Relaxed structures from a DFT study of Co substituting for Al at the (112)[1-10] symmetric tilt grain boundary in θ-CuAl2

They can include metastable forms and reference structures, such as a clean host or a free molecule. Learned potentials proposed many of the starting structures, and made any amorphous part.

A slab (91 Al, 1 Co and 46 Cu atoms, net moment 1.4 μB), relaxed in r2SCAN with the first 26 atoms held:
138
Lattice="8.4873 4.8752 0 0 9.7504 0 0 0 36.73" pbc="T T F"
Al 4.653 9.861 16.33
Cu 5.326 12.283 16.344
Cu 1.134 2.365 16.442
Cu 1.128 7.278 16.404
Cu 5.34 7.372 16.353
Al 7.498 8.501 16.944
Al 7.402 13.268 17.236
Al 3.289 3.054 17.622
Al 3.202 7.982 17.62
Al 0.022 5.878 18.091
Al 8.321 5.877 18.073
Cu 2.542 5.522 18.235
Cu 2.274 10.495 18.33
Al 5.314 6.227 18.544
Cu 5.461 8.673 18.502
Al 5.428 11.358 18.605
Al 1.071 3.484 19.176
Al 1.094 8.432 19.334
Cu 7.394 7.242 19.864
Cu 7.496 12.094 19.878
Cu 3.29 2.313 19.969
Cu 3.291 7.186 19.957
Al 6.75 4.679 20.083
Al 3.899 9.619 20.14
Al 6.899 9.654 20.135
Al 3.986 4.658 20.159
Al 3.205 8.315 6.548
Al 3.2 3.482 6.979
Cu 3.199 6.043 7.183
Al 7.556 6.232 7.542
Al 7.323 11.102 7.541
Al 1.127 4.963 7.661
Al 5.26 4.969 7.69
Cu 1.133 7.436 7.794
Cu 5.27 7.443 7.806
Cu 1.137 2.539 7.92
Cu 5.264 12.295 7.932
Al 1.75 9.946 7.957
Al 4.642 9.95 7.978
Al 7.39 8.648 8.605
Al 7.492 13.52 8.595
Al 3.203 7.394 9.352
Al 3.204 2.4 9.471
Cu 1.093 3.79 10.005
Cu 5.312 3.796 10.026
Al 0.333 6.222 10.024
Al 6.064 6.238 10.046
Cu 1.068 8.616 10.011
Cu 5.325 8.627 10.041
Al 0.316 1.349 10.063
Al 6.084 11.109 10.082
Al 3.2 5.057 10.682
Al 3.195 9.834 10.711
Al 7.44 8.578 11.437
Al 7.438 13.455 11.435
Al 1.837 2.515 12.097
Cu 1.074 4.947 12.103
Cu 5.317 4.962 12.131
Al 1.842 7.39 12.089
Al 4.543 7.404 12.114
Cu 1.067 9.822 12.106
Cu 5.322 9.841 12.148
Al 4.558 12.285 12.121
Al 7.44 6.227 12.747
Al 7.44 11.101 12.754
Al 3.196 4.885 13.524
Al 3.191 9.728 13.521
Cu 1.067 1.269 14.182
Al 0.256 3.646 14.151
Al 6.1 3.705 14.21
Cu 1.058 6.146 14.175
Cu 5.325 6.172 14.214
Al 0.271 8.528 14.164
Al 6.086 8.587 14.227
Cu 5.314 11.038 14.23
Al 3.188 2.528 14.852
Al 3.193 7.404 14.863
Al 7.443 5.952 15.542
Al 7.451 10.95 15.56
Al 1.783 4.775 16.069
Al 1.815 9.681 16.086
Al 4.598 4.947 16.244
Al 1.144 1.106 20.718
Al 1.179 5.904 20.697
Al 5.377 7.288 21.386
Al 5.401 12.104 21.374
Al 2.465 3.54 22.132
Cu 3.266 6.023 22.12
Cu 7.515 6.04 22.065
Al 2.48 8.421 22.136
Al 8.308 8.428 22.085
Cu 7.545 10.926 22.107
Al 8.311 13.327 22.09
Cu 3.272 10.895 22.166
Al 5.404 4.71 22.661
Al 5.395 9.598 22.744
Al 1.145 1.24 23.579
Al 1.155 6.136 23.569
Al 4.007 2.397 24.23
Cu 3.237 4.831 24.2
Cu 7.554 4.835 24.178
Al 3.968 7.291 24.242
Al 6.77 7.284 24.168
Cu 3.226 9.685 24.242
Cu 7.55 9.704 24.161
Al 6.767 12.145 24.197
Al 1.2 3.591 24.93
Al 1.112 8.45 24.97
Al 5.386 5.129 25.255
Al 5.376 9.617 25.48
Cu 7.567 8.449 26.226
Al 2.453 11.026 26.314
Al 8.369 11.003 26.264
Cu 7.402 13.381 26.332
Cu 3.382 3.692 26.383
Cu 3.209 8.495 26.397
Al 8.149 6.034 26.493
Al 2.606 6.062 26.487
Al 5.313 11.912 26.784
Al 5.393 7.314 27.072
Al 1.142 3.764 27.744
Al 5.47 4.671 27.652
Al 1.059 8.54 27.832
Al 6.542 9.825 27.881
Cu 7.289 12.148 28.504
Cu 3.373 2.458 28.577
Cu 7.504 7.516 28.639
Al 3.558 9.738 28.553
Cu 3.358 7.259 28.668
Co 7.578 4.918 28.757
Al 1.139 1.312 28.867
Al 0.998 6.176 29.05
Al 3.254 4.831 29.213
Cu 5.409 8.609 29.659
Cu 5.443 3.741 29.801
Al 5.651 6.215 29.806
Al 5.38 11.112 29.947
Al 7.645 9.589 30.281

A slab (92 Al and 46 Cu atoms), relaxed in r2SCAN with the first 26 atoms held:
138
Lattice="8.4873 4.8752 0 0 9.7504 0 0 0 36.73" pbc="T T F"
Al 4.653 9.861 16.33
Cu 5.326 12.283 16.344
Cu 1.134 2.365 16.442
Cu 1.128 7.278 16.404
Cu 5.34 7.372 16.353
Al 7.498 8.501 16.944
Al 7.402 13.268 17.236
Al 3.289 3.054 17.622
Al 3.202 7.982 17.62
Al 0.022 5.878 18.091
Al 8.321 5.877 18.073
Cu 2.542 5.522 18.235
Cu 2.274 10.495 18.33
Al 5.314 6.227 18.544
Cu 5.461 8.673 18.502
Al 5.428 11.358 18.605
Al 1.071 3.484 19.176
Al 1.094 8.432 19.334
Cu 7.394 7.242 19.864
Cu 7.496 12.094 19.878
Cu 3.29 2.313 19.969
Cu 3.291 7.186 19.957
Al 6.75 4.679 20.083
Al 3.899 9.619 20.14
Al 6.899 9.654 20.135
Al 3.986 4.658 20.159
Al 3.203 8.312 6.544
Al 3.199 3.478 6.976
Cu 3.197 6.04 7.183
Al 7.553 6.229 7.545
Al 7.321 11.099 7.54
Al 1.126 4.96 7.659
Al 5.258 4.966 7.692
Cu 1.131 7.433 7.794
Cu 5.268 7.441 7.807
Cu 1.136 2.537 7.921
Cu 5.261 12.292 7.932
Al 1.748 9.943 7.955
Al 4.64 9.947 7.978
Al 7.389 8.646 8.605
Al 7.489 13.516 8.596
Al 3.202 7.393 9.351
Al 3.202 2.397 9.471
Cu 1.093 3.788 10.005
Cu 5.311 3.794 10.026
Al 0.331 6.219 10.023
Al 6.064 6.236 10.046
Cu 1.066 8.614 10.011
Cu 5.324 8.625 10.042
Al 0.315 1.346 10.064
Al 6.083 11.107 10.082
Al 3.2 5.056 10.683
Al 3.193 9.83 10.712
Al 7.44 8.578 11.437
Al 7.437 13.453 11.436
Al 1.836 2.513 12.097
Cu 1.074 4.946 12.104
Cu 5.316 4.961 12.132
Al 1.84 7.388 12.088
Al 4.542 7.403 12.114
Cu 1.064 9.82 12.107
Cu 5.322 9.839 12.148
Al 4.557 12.283 12.121
Al 7.439 6.227 12.747
Al 7.44 11.099 12.754
Al 3.195 4.884 13.525
Al 3.19 9.728 13.519
Cu 1.065 1.268 14.182
Al 0.256 3.646 14.152
Al 6.099 3.705 14.21
Cu 1.058 6.146 14.175
Cu 5.325 6.172 14.213
Al 0.271 8.527 14.166
Al 6.087 8.587 14.227
Cu 5.314 11.037 14.23
Al 3.188 2.526 14.854
Al 3.193 7.405 14.862
Al 7.441 5.953 15.544
Al 7.452 10.949 15.561
Al 1.78 4.774 16.07
Al 1.818 9.681 16.085
Al 4.599 4.947 16.241
Al 1.138 1.1 20.713
Al 1.177 5.901 20.692
Al 5.38 7.287 21.392
Al 5.401 12.126 21.387
Al 2.468 3.539 22.123
Cu 3.271 6.022 22.107
Cu 7.508 6.034 22.073
Al 2.487 8.416 22.141
Al 8.3 8.427 22.088
Cu 7.548 10.934 22.096
Al 8.311 13.328 22.091
Cu 3.269 10.899 22.154
Al 5.409 4.732 22.739
Al 5.399 9.605 22.737
Al 1.145 1.218 23.553
Al 1.161 6.119 23.553
Cu 7.525 9.71 24.146
Al 4.063 2.39 24.195
Cu 3.28 4.826 24.162
Cu 7.555 4.82 24.19
Al 4.008 7.266 24.235
Al 6.744 7.264 24.175
Cu 3.248 9.684 24.225
Al 6.797 12.15 24.217
Al 1.158 3.6 24.88
Al 1.158 8.434 24.95
Al 5.447 4.916 25.486
Al 5.369 9.801 25.484
Cu 3.261 3.595 26.23
Cu 7.542 8.474 26.221
Al 2.476 6.095 26.289
Al 8.29 6.109 26.294
Al 2.524 10.981 26.312
Al 8.321 10.971 26.277
Cu 3.277 8.505 26.375
Cu 7.537 13.383 26.361
Al 5.435 7.281 26.993
Al 5.381 12.165 27
Al 1.154 3.806 27.751
Al 1.156 8.47 27.843
Al 4.345 4.961 27.853
Al 6.46 9.837 27.853
Cu 3.327 2.562 28.58
Al 7.243 4.874 28.555
Cu 3.378 7.198 28.581
Cu 7.477 7.439 28.582
Al 3.55 9.747 28.579
Cu 7.431 12.072 28.584
Al 1.155 1.298 28.768
Al 1.161 6.13 29.109
Cu 5.375 3.733 29.658
Cu 5.429 8.61 29.662
Al 5.383 6.237 29.97
Al 5.428 11.114 29.975
Al 3.077 4.649 30.155
Al 7.73 9.526 30.154

A slab (91 Al, 1 Co and 46 Cu atoms, net moment 1 μB), relaxed in r2SCAN with the first 26 atoms held:
138
Lattice="8.4873 4.8752 0 0 9.7504 0 0 0 36.73" pbc="T T F"
Al 4.653 9.861 16.33
Cu 5.326 12.283 16.344
Cu 1.134 2.365 16.442
Cu 1.128 7.278 16.404
Cu 5.34 7.372 16.353
Al 7.498 8.501 16.944
Al 7.402 13.268 17.236
Al 3.289 3.054 17.622
Al 3.202 7.982 17.62
Al 0.022 5.878 18.091
Al 8.321 5.877 18.073
Cu 2.542 5.522 18.235
Cu 2.274 10.495 18.33
Al 5.314 6.227 18.544
Cu 5.461 8.673 18.502
Al 5.428 11.358 18.605
Al 1.071 3.484 19.176
Al 1.094 8.432 19.334
Cu 7.394 7.242 19.864
Cu 7.496 12.094 19.878
Cu 3.29 2.313 19.969
Cu 3.291 7.186 19.957
Al 6.75 4.679 20.083
Al 3.899 9.619 20.14
Al 6.899 9.654 20.135
Al 3.986 4.658 20.159
Al 3.204 8.312 6.542
Al 3.198 3.479 6.974
Cu 3.197 6.041 7.18
Al 7.555 6.228 7.541
Al 7.321 11.099 7.539
Al 1.126 4.96 7.658
Al 5.257 4.966 7.692
Cu 1.131 7.434 7.79
Cu 5.269 7.441 7.803
Cu 1.136 2.537 7.917
Cu 5.262 12.292 7.93
Al 1.747 9.943 7.953
Al 4.639 9.947 7.978
Al 7.389 8.645 8.604
Al 7.489 13.517 8.595
Al 3.203 7.394 9.347
Al 3.203 2.398 9.469
Cu 1.093 3.787 10.003
Cu 5.312 3.793 10.025
Al 0.332 6.22 10.021
Al 6.064 6.236 10.044
Cu 1.067 8.614 10.008
Cu 5.325 8.624 10.041
Al 0.316 1.346 10.061
Al 6.084 11.106 10.08
Al 3.201 5.056 10.678
Al 3.195 9.831 10.709
Al 7.44 8.577 11.436
Al 7.438 13.451 11.435
Al 1.838 2.512 12.094
Cu 1.076 4.945 12.101
Cu 5.318 4.96 12.131
Al 1.842 7.387 12.086
Al 4.542 7.402 12.113
Cu 1.065 9.819 12.104
Cu 5.322 9.84 12.146
Al 4.558 12.283 12.12
Al 7.441 6.226 12.747
Al 7.441 11.097 12.753
Al 3.197 4.881 13.523
Al 3.192 9.724 13.519
Al 0.258 3.644 14.15
Cu 1.068 1.267 14.18
Al 6.1 3.704 14.21
Cu 1.06 6.143 14.174
Cu 5.325 6.17 14.213
Al 0.273 8.525 14.162
Al 6.087 8.586 14.226
Cu 5.314 11.036 14.23
Al 3.188 2.525 14.854
Al 3.193 7.403 14.863
Al 7.444 5.951 15.542
Al 7.452 10.951 15.559
Al 1.779 4.774 16.071
Al 1.814 9.68 16.085
Al 4.6 4.947 16.242
Al 1.137 1.103 20.71
Al 1.18 5.894 20.692
Al 5.372 7.301 21.389
Al 5.406 12.136 21.389
Al 2.465 3.544 22.138
Cu 3.274 6.016 22.124
Cu 7.497 6.049 22.053
Al 2.496 8.421 22.127
Al 8.299 8.434 22.104
Cu 3.275 10.912 22.142
Cu 7.543 10.926 22.101
Al 8.311 13.331 22.059
Al 5.384 4.75 22.77
Al 5.403 9.612 22.779
Al 1.144 1.248 23.529
Al 1.159 6.083 23.537
Cu 7.519 4.852 24.131
Al 4.006 2.396 24.25
Cu 3.263 4.819 24.208
Al 4.053 7.269 24.215
Al 6.773 7.273 24.202
Cu 3.279 9.711 24.205
Cu 7.526 9.699 24.183
Al 6.734 12.149 24.151
Al 1.161 8.46 24.745
Al 1.158 3.57 24.908
Al 5.38 4.909 25.598
Al 5.425 9.814 25.61
Al 8.334 10.963 26.183
Cu 7.487 13.411 26.189
Cu 3.236 3.639 26.339
Al 2.588 6.1 26.309
Al 8.303 6.069 26.275
Cu 3.35 8.526 26.311
Cu 7.544 8.502 26.304
Al 2.568 10.932 26.362
Al 5.402 7.275 26.9
Al 5.364 12.205 26.943
Al 1.172 8.404 27.387
Al 1.152 3.538 27.821
Cu 7.472 12.065 28.227
Cu 7.454 7.187 28.45
Cu 3.338 2.312 28.536
Al 7.392 9.653 28.537
Al 7.469 4.708 28.641
Al 3.397 4.751 28.619
Cu 3.32 7.205 28.566
Al 3.273 9.585 28.802
Al 1.119 1.197 29.118
Al 1.121 6.19 29.143
Cu 5.406 8.533 29.29
Cu 5.406 3.648 29.486
Al 5.435 6.136 29.512
Al 5.421 11.028 29.616
Co 1.038 8.545 29.659
Al 7.53 12.603 30.672

A slab (92 Al and 46 Cu atoms), relaxed in r2SCAN with the first 26 atoms held:
138
Lattice="8.4873 4.8752 0 0 9.7504 0 0 0 36.73" pbc="T T F"
Al 4.653 9.861 16.33
Cu 5.326 12.283 16.344
Cu 1.134 2.365 16.442
Cu 1.128 7.278 16.404
Cu 5.34 7.372 16.353
Al 7.498 8.501 16.944
Al 7.402 13.268 17.236
Al 3.289 3.054 17.622
Al 3.202 7.982 17.62
Al 0.022 5.878 18.091
Al 8.321 5.877 18.073
Cu 2.542 5.522 18.235
Cu 2.274 10.495 18.33
Al 5.314 6.227 18.544
Cu 5.461 8.673 18.502
Al 5.428 11.358 18.605
Al 1.071 3.484 19.176
Al 1.094 8.432 19.334
Cu 7.394 7.242 19.864
Cu 7.496 12.094 19.878
Cu 3.29 2.313 19.969
Cu 3.291 7.186 19.957
Al 6.75 4.679 20.083
Al 3.899 9.619 20.14
Al 6.899 9.654 20.135
Al 3.986 4.658 20.159
Al 3.207 8.315 6.545
Al 3.201 3.481 6.975
Cu 3.199 6.042 7.183
Al 7.556 6.23 7.544
Al 7.324 11.102 7.536
Al 1.128 4.962 7.656
Al 5.26 4.968 7.691
Cu 1.134 7.436 7.791
Cu 5.27 7.443 7.806
Cu 1.138 2.539 7.919
Cu 5.265 12.294 7.929
Al 1.749 9.945 7.955
Al 4.642 9.951 7.975
Al 7.391 8.648 8.604
Al 7.492 13.518 8.594
Al 3.204 7.395 9.351
Al 3.206 2.4 9.469
Cu 1.095 3.79 10.003
Cu 5.314 3.795 10.024
Al 0.334 6.221 10.02
Al 6.065 6.238 10.045
Cu 1.068 8.616 10.009
Cu 5.326 8.627 10.039
Al 0.316 1.348 10.063
Al 6.085 11.109 10.08
Al 3.203 5.056 10.679
Al 3.195 9.834 10.71
Al 7.441 8.581 11.435
Al 7.439 13.452 11.436
Al 1.839 2.514 12.095
Cu 1.077 4.947 12.1
Cu 5.319 4.962 12.13
Al 1.842 7.39 12.087
Al 4.543 7.406 12.112
Cu 1.065 9.822 12.105
Cu 5.322 9.842 12.146
Al 4.559 12.285 12.119
Al 7.441 6.229 12.747
Al 7.441 11.098 12.754
Al 3.197 4.883 13.523
Al 3.191 9.728 13.518
Al 0.256 3.647 14.148
Cu 1.066 1.269 14.181
Al 6.099 3.705 14.209
Cu 1.061 6.145 14.174
Cu 5.325 6.173 14.212
Al 0.272 8.527 14.163
Al 6.087 8.588 14.226
Cu 5.315 11.037 14.231
Al 3.188 2.527 14.852
Al 3.194 7.406 14.862
Al 7.442 5.949 15.544
Al 7.453 10.948 15.558
Al 1.778 4.774 16.071
Al 1.818 9.681 16.083
Al 4.596 4.947 16.237
Al 1.141 1.103 20.707
Al 1.178 5.897 20.697
Al 5.374 7.303 21.39
Al 5.402 12.115 21.379
Cu 7.5 6.05 22.039
Al 2.462 3.535 22.131
Cu 3.274 6.017 22.126
Al 2.503 8.416 22.131
Al 8.293 8.428 22.113
Cu 3.269 10.894 22.145
Cu 7.543 10.916 22.119
Al 8.319 13.325 22.053
Al 5.388 4.733 22.727
Al 5.408 9.607 22.797
Al 1.149 1.231 23.532
Al 1.152 6.069 23.546
Cu 7.521 4.844 24.093
Al 6.712 12.126 24.147
Al 4.006 2.384 24.224
Cu 3.249 4.805 24.194
Al 4.046 7.259 24.232
Al 6.766 7.268 24.212
Cu 3.297 9.69 24.22
Cu 7.528 9.682 24.214
Al 1.175 8.443 24.766
Al 1.139 3.558 24.913
Al 5.361 4.908 25.497
Al 5.421 9.759 25.651
Cu 7.514 13.334 26.121
Al 8.362 6.093 26.204
Cu 3.246 3.613 26.308
Al 2.525 6.102 26.289
Al 2.589 10.926 26.329
Al 8.252 10.973 26.293
Cu 3.321 8.481 26.354
Cu 7.522 8.494 26.371
Al 5.418 12.159 26.934
Al 5.382 7.222 27.001
Al 1.079 8.557 27.447
Al 1.186 3.544 27.791
Al 6.591 4.904 27.86
Al 3.65 4.811 28.447
Cu 3.361 2.352 28.53
Cu 7.46 7.141 28.555
Al 3.425 9.659 28.622
Al 7.427 9.68 28.602
Cu 7.53 12.293 28.582
Cu 3.355 7.243 28.731
Al 1.201 6.081 28.774
Al 1.098 1.129 28.913
Cu 5.457 8.546 29.351
Cu 5.429 3.675 29.611
Al 5.439 11.065 29.581
Al 5.427 6.192 29.923
Al 1.418 8.42 30.095
Al 7.569 4.655 30.338

A slab (91 Al, 1 Co and 46 Cu atoms, net moment 0.9 μB), relaxed in r2SCAN with the first 26 atoms held:
138
Lattice="8.4873 4.8752 0 0 9.7504 0 0 0 36.73" pbc="T T F"
Al 4.653 9.861 16.33
Cu 5.326 12.283 16.344
Cu 1.134 2.365 16.442
Cu 1.128 7.278 16.404
Cu 5.34 7.372 16.353
Al 7.498 8.501 16.944
Al 7.402 13.268 17.236
Al 3.289 3.054 17.622
Al 3.202 7.982 17.62
Al 0.022 5.878 18.091
Al 8.321 5.877 18.073
Cu 2.542 5.522 18.235
Cu 2.274 10.495 18.33
Al 5.314 6.227 18.544
Cu 5.461 8.673 18.502
Al 5.428 11.358 18.605
Al 1.071 3.484 19.176
Al 1.094 8.432 19.334
Cu 7.394 7.242 19.864
Cu 7.496 12.094 19.878
Cu 3.29 2.313 19.969
Cu 3.291 7.186 19.957
Al 6.75 4.679 20.083
Al 3.899 9.619 20.14
Al 6.899 9.654 20.135
Al 3.986 4.658 20.159
Al 3.174 8.252 6.735
Al 0.982 4.948 7.513
Cu 3.154 6.011 7.549
Al 7.518 6.251 7.514
Al 7.26 11.109 7.524
Al 5.318 4.963 7.609
Al 3.148 3.575 7.894
Cu 1.086 7.424 7.851
Cu 5.235 7.451 7.898
Cu 1.008 2.53 7.971
Al 1.692 9.982 7.975
Cu 5.307 12.298 8.028
Al 4.492 10.046 8.11
Al 7.343 8.656 8.648
Al 7.495 13.526 8.619
Al 3.188 7.399 9.552
Co 3.285 2.316 9.908
Cu 1.063 3.782 9.991
Cu 5.379 3.814 10.047
Al 0.301 6.204 10.017
Cu 1.056 8.612 10.041
Al 0.347 1.336 10.083
Al 6.072 6.232 10.067
Cu 5.317 8.623 10.092
Al 6.012 11.103 10.121
Al 3.209 4.849 10.64
Al 3.176 9.876 10.752
Al 7.44 8.574 11.458
Al 7.44 13.449 11.467
Al 1.861 2.515 12.055
Cu 1.07 4.951 12.09
Cu 5.318 4.975 12.145
Al 1.821 7.381 12.108
Cu 1.055 9.798 12.144
Al 4.546 12.302 12.111
Al 4.533 7.404 12.152
Cu 5.318 9.814 12.198
Al 7.449 6.22 12.759
Al 7.428 11.087 12.758
Al 3.191 4.894 13.523
Al 3.189 9.713 13.556
Al 0.275 3.646 14.137
Cu 1.084 1.28 14.176
Al 6.093 3.708 14.217
Cu 1.054 6.135 14.177
Cu 5.326 6.168 14.226
Al 0.257 8.52 14.181
Al 6.107 8.584 14.246
Cu 5.3 11.047 14.23
Al 3.188 2.538 14.849
Al 3.189 7.397 14.871
Al 7.453 5.945 15.543
Al 7.444 10.951 15.562
Al 1.778 4.772 16.075
Al 1.822 9.682 16.086
Al 4.593 4.944 16.247
Al 1.144 1.105 20.709
Al 1.184 5.899 20.694
Al 5.377 7.288 21.393
Al 5.402 12.126 21.386
Cu 7.509 6.037 22.043
Al 2.465 3.542 22.135
Cu 3.274 6.016 22.135
Al 2.486 8.417 22.134
Al 8.301 8.423 22.089
Cu 7.55 10.93 22.091
Al 8.311 13.326 22.069
Cu 3.271 10.903 22.159
Al 5.394 4.734 22.74
Al 5.397 9.606 22.739
Al 1.134 1.23 23.541
Al 1.153 6.109 23.552
Cu 7.523 4.834 24.134
Cu 3.243 4.811 24.215
Al 6.739 7.261 24.15
Cu 3.243 9.689 24.219
Cu 7.526 9.705 24.15
Al 6.743 12.14 24.153
Al 4.002 2.394 24.257
Al 4 7.266 24.25
Al 1.144 3.57 24.909
Al 1.145 8.449 24.907
Al 5.358 4.918 25.487
Al 5.359 9.793 25.485
Al 8.346 6.105 26.235
Cu 7.5 8.46 26.22
Al 8.344 10.979 26.246
Cu 7.503 13.339 26.212
Al 2.526 6.094 26.348
Cu 3.226 3.637 26.359
Cu 3.232 8.514 26.359
Al 2.529 10.968 26.354
Al 5.307 7.291 26.991
Al 5.306 12.173 26.99
Al 1.039 3.643 27.784
Al 6.478 5.002 27.849
Al 1.039 8.516 27.776
Al 6.462 9.877 27.849
Cu 7.353 7.356 28.542
Cu 7.354 12.226 28.538
Cu 3.256 2.387 28.594
Al 3.435 4.827 28.606
Cu 3.256 7.263 28.59
Al 3.427 9.701 28.617
Al 1.001 1.217 28.95
Al 1.007 6.094 28.955
Cu 5.362 3.725 29.607
Cu 5.359 8.601 29.613
Al 5.338 6.229 29.931
Al 5.333 11.105 29.939
Al 7.639 4.579 30.191
Al 7.632 9.476 30.191

A slab (91 Al, 1 Co and 46 Cu atoms, net moment 0.9 μB), relaxed in r2SCAN with the first 26 atoms held:
138
Lattice="8.4873 4.8752 0 0 9.7504 0 0 0 36.73" pbc="T T F"
Al 4.653 9.861 16.33
Cu 5.326 12.283 16.344
Cu 1.134 2.365 16.442
Cu 1.128 7.278 16.404
Cu 5.34 7.372 16.353
Al 7.498 8.501 16.944
Al 7.402 13.268 17.236
Al 3.289 3.054 17.622
Al 3.202 7.982 17.62
Al 0.022 5.878 18.091
Al 8.321 5.877 18.073
Cu 2.542 5.522 18.235
Cu 2.274 10.495 18.33
Al 5.314 6.227 18.544
Cu 5.461 8.673 18.502
Al 5.428 11.358 18.605
Al 1.071 3.484 19.176
Al 1.094 8.432 19.334
Cu 7.394 7.242 19.864
Cu 7.496 12.094 19.878
Cu 3.29 2.313 19.969
Cu 3.291 7.186 19.957
Al 6.75 4.679 20.083
Al 3.899 9.619 20.14
Al 6.899 9.654 20.135
Al 3.986 4.658 20.159
Al 3.223 8.372 6.597
Al 3.168 3.583 7.035
Cu 3.249 6.084 7.219
Al 1.087 5.093 7.636
Al 7.57 6.258 7.554
Al 5.345 4.951 7.667
Al 7.386 11.531 7.704
Cu 1.185 7.54 7.814
Cu 5.297 7.484 7.791
Cu 1.093 2.641 7.894
Al 1.621 9.995 7.892
Al 4.673 10.001 7.972
Cu 5.184 12.336 7.984
Al 7.363 8.796 8.522
Co 7.42 13.933 8.761
Al 3.24 7.406 9.371
Al 3.13 2.403 9.46
Cu 1.038 3.816 9.994
Cu 5.22 3.807 10.047
Al 6.065 6.181 10.037
Cu 5.357 8.625 10.024
Cu 1.116 8.655 9.995
Al 0.314 1.318 10.055
Al 0.324 6.296 10.05
Al 6.069 11.154 10.095
Al 3.165 5.063 10.701
Al 3.211 9.846 10.707
Al 7.429 13.508 11.308
Al 7.435 8.564 11.432
Al 1.811 2.518 12.091
Cu 1.052 4.958 12.097
Al 1.848 7.401 12.081
Al 4.552 7.401 12.104
Cu 1.076 9.817 12.118
Cu 5.328 9.844 12.138
Al 4.533 12.286 12.127
Cu 5.296 4.958 12.154
Al 7.434 11.164 12.724
Al 7.435 6.207 12.757
Al 3.178 4.885 13.536
Al 3.201 9.732 13.525
Al 0.249 3.646 14.143
Cu 1.071 1.271 14.184
Al 6.096 3.704 14.21
Cu 1.05 6.15 14.171
Cu 5.311 6.174 14.219
Al 0.264 8.533 14.156
Al 6.083 8.585 14.22
Cu 5.318 11.036 14.228
Al 3.19 2.524 14.857
Al 3.186 7.408 14.867
Al 7.441 5.949 15.54
Al 7.451 10.949 15.552
Al 1.775 4.775 16.07
Al 1.812 9.679 16.087
Al 4.596 4.947 16.248
Al 1.141 1.104 20.706
Al 1.183 5.898 20.694
Al 5.377 7.287 21.394
Al 5.402 12.125 21.386
Cu 7.508 6.038 22.044
Al 2.464 3.541 22.135
Cu 3.274 6.016 22.136
Al 2.485 8.415 22.135
Al 8.301 8.423 22.088
Cu 7.549 10.93 22.092
Al 8.31 13.326 22.07
Cu 3.269 10.901 22.157
Al 5.394 4.733 22.739
Al 5.396 9.607 22.739
Al 1.133 1.229 23.541
Al 1.152 6.107 23.551
Cu 7.523 4.833 24.134
Cu 7.525 9.704 24.149
Cu 3.243 4.81 24.215
Al 6.739 7.261 24.15
Cu 3.243 9.689 24.221
Al 6.741 12.139 24.152
Al 4.002 2.393 24.255
Al 3.999 7.266 24.25
Al 1.144 3.568 24.907
Al 1.145 8.448 24.906
Al 5.359 4.916 25.487
Al 5.358 9.792 25.486
Al 8.346 6.104 26.236
Cu 7.5 8.46 26.219
Al 8.345 10.979 26.244
Cu 7.503 13.337 26.212
Al 2.526 6.092 26.349
Cu 3.228 3.636 26.358
Cu 3.231 8.512 26.36
Al 2.529 10.967 26.355
Al 5.307 7.289 26.989
Al 5.307 12.172 26.992
Al 1.04 3.641 27.78
Al 6.478 5.001 27.849
Al 1.038 8.516 27.779
Al 6.465 9.876 27.85
Cu 7.354 7.355 28.54
Cu 7.356 12.225 28.538
Cu 3.256 2.386 28.594
Al 3.438 4.826 28.604
Cu 3.258 7.262 28.591
Al 3.427 9.7 28.619
Al 1.001 1.217 28.953
Al 1.008 6.091 28.952
Cu 5.363 3.723 29.608
Cu 5.36 8.6 29.613
Al 5.341 6.228 29.933
Al 5.334 11.104 29.937
Al 7.639 4.58 30.192
Al 7.634 9.474 30.193
